Relaxed structures from a DFT study of Au on Zn's site in ZnO (P63mc)

They can include metastable forms, forms that only their symmetry keeps from distorting, and reference structures, such as a clean host or a free molecule. Many lattices were held, and may come from another functional. Learned potentials proposed many of the starting structures, and made any amorphous part.

A supercell with the defect (1 Au, 70 O and 69 Zn atoms, charge -1), relaxed in r2SCAN:
140
Lattice="0 11.2078 -5.2115 8.0885 -8.4059 -5.2115 -8.0885 -8.4059 -5.2115" pbc="T T T"
O -0.002 -9.36 -13.649
O -0.024 -3.71 -13.612
Zn 0.007 -7.472 -13.06
Zn -1.625 -4.681 -13.016
Zn 1.617 -4.666 -13.047
Zn -3.253 -1.874 -13.018
Zn 3.248 -1.852 -13.016
Zn -0.008 -1.843 -13.006
O -1.633 -10.258 -11.056
O -3.246 -7.467 -11.063
O -4.575 0.648 -11.116
O -1.576 0.941 -11.05
O 1.628 0.934 -11.055
O -0.044 -13.011 -11.037
O 1.618 -10.286 -11.029
O -0.021 -7.498 -11.041
O 3.264 -7.496 -11.034
O -1.611 -4.694 -11.043
O 1.622 -4.637 -11.034
O -3.205 -1.94 -11.048
O -0.002 -1.853 -11.034
O 3.25 -1.854 -11.04
O 4.84 0.948 -11.044
Zn 1.619 -6.541 -10.514
Zn -0.139 -14.864 -10.357
Zn 1.615 -12.161 -10.415
Zn -1.66 -12.106 -10.406
Zn -0.002 -9.351 -10.421
Zn -1.614 -6.561 -10.425
Zn -3.228 -3.787 -10.41
Zn -0.004 -3.733 -10.439
Zn 3.245 -3.728 -10.436
Zn -4.856 -1.091 -10.362
Zn -1.639 -0.925 -10.436
Zn 1.627 -0.93 -10.429
Zn 4.883 -0.916 -10.437
Zn -3.185 1.896 -10.411
Zn 0.025 1.882 -10.432
Zn 3.238 1.88 -10.431
Zn 6.51 1.863 -10.427
O -3.239 -9.331 -8.462
O -4.852 -6.54 -8.455
O 1.617 -6.544 -8.499
O -0.007 -3.743 -8.458
O 3.242 -3.736 -8.452
O -1.624 -0.935 -8.457
O 1.62 -0.931 -8.45
O 4.857 -0.93 -8.453
O 0.005 1.876 -8.456
O 3.233 1.874 -8.452
O 1.616 4.67 -8.457
O -1.637 -12.134 -8.429
O 1.618 -12.146 -8.435
O 3.243 -9.35 -8.441
O -0.001 -9.349 -8.44
O -1.622 -6.545 -8.446
O 4.854 -6.541 -8.446
O -6.475 -3.751 -8.429
O -3.236 -3.753 -8.436
O 6.47 -3.744 -8.442
O -4.85 -0.97 -8.406
O -3.214 1.867 -8.438
O 6.461 1.871 -8.444
O -4.841 4.696 -8.431
O -1.61 4.679 -8.442
O 4.847 4.665 -8.447
O -6.466 1.87 -8.209
Zn -4.865 -10.284 -7.869
Zn 1.618 -4.685 -7.865
Zn -0.004 -1.875 -7.859
Zn -1.631 -10.261 -7.81
Zn 1.624 -10.274 -7.821
Zn 4.876 -10.258 -7.801
Zn -3.242 -7.472 -7.807
Zn 0.01 -7.47 -7.842
Zn 3.224 -7.472 -7.848
Zn -4.857 -4.682 -7.797
Zn -1.614 -4.683 -7.816
Zn 4.854 -4.678 -7.824
Zn -6.486 -1.876 -7.792
Zn -3.221 -1.885 -7.805
Zn 3.243 -1.868 -7.842
Zn 6.468 -1.873 -7.823
Zn -4.852 0.927 -7.833
Zn -1.606 0.93 -7.826
Zn 1.617 0.939 -7.835
Zn 4.854 0.938 -7.828
Zn -3.233 3.737 -7.824
Zn 0.001 3.741 -7.821
Zn 3.226 3.738 -7.819
Zn 1.613 6.539 -7.81
Zn -1.595 6.55 -7.8
O 0.022 -7.465 -5.859
O 3.22 -7.467 -5.864
O -6.576 -7.089 -5.891
O 1.615 -4.67 -5.881
O -0.007 -1.867 -5.884
O 3.241 -1.87 -5.866
O -1.612 0.931 -5.853
O 1.616 0.943 -5.862
O -0.109 9.268 -5.898
O 6.428 -7.466 -5.84
O -3.167 -7.43 -5.838
O -1.603 -4.652 -5.844
O 4.844 -4.669 -5.844
O -4.824 -4.628 -5.826
O -3.221 -1.866 -5.835
O -3.232 3.728 -5.843
O -0.006 3.723 -5.848
O 3.227 3.727 -5.841
O -1.616 6.511 -5.832
O 1.601 6.488 -5.838
Au -5.875 -8.999 -5.591
Zn 1.612 -0.936 -5.277
Zn -4.8 -6.499 -5.196
Zn -1.567 -6.508 -5.205
Zn 1.623 -6.522 -5.222
Zn 4.82 -6.536 -5.214
Zn -3.207 -3.72 -5.19
Zn 0.018 -3.721 -5.232
Zn 3.221 -3.737 -5.241
Zn -4.847 -0.946 -5.21
Zn -1.606 -0.932 -5.218
Zn 4.843 -0.921 -5.224
Zn -3.231 1.862 -5.216
Zn -0.005 1.861 -5.223
Zn 3.232 1.862 -5.217
Zn 1.602 4.636 -5.192
Zn -1.618 4.659 -5.207
Zn 0.013 7.497 -5.209
O 3.227 -3.758 -3.269
O 0.012 -3.744 -3.265
O -1.613 -0.926 -3.255
O 1.606 -0.939 -3.325
O -0.017 1.873 -3.255
O -3.218 -3.726 -3.217
Zn 0.019 -1.865 -2.595
Zn -1.616 0.927 -2.605
Zn 1.604 0.927 -2.639
Zn -0.007 3.723 -2.584
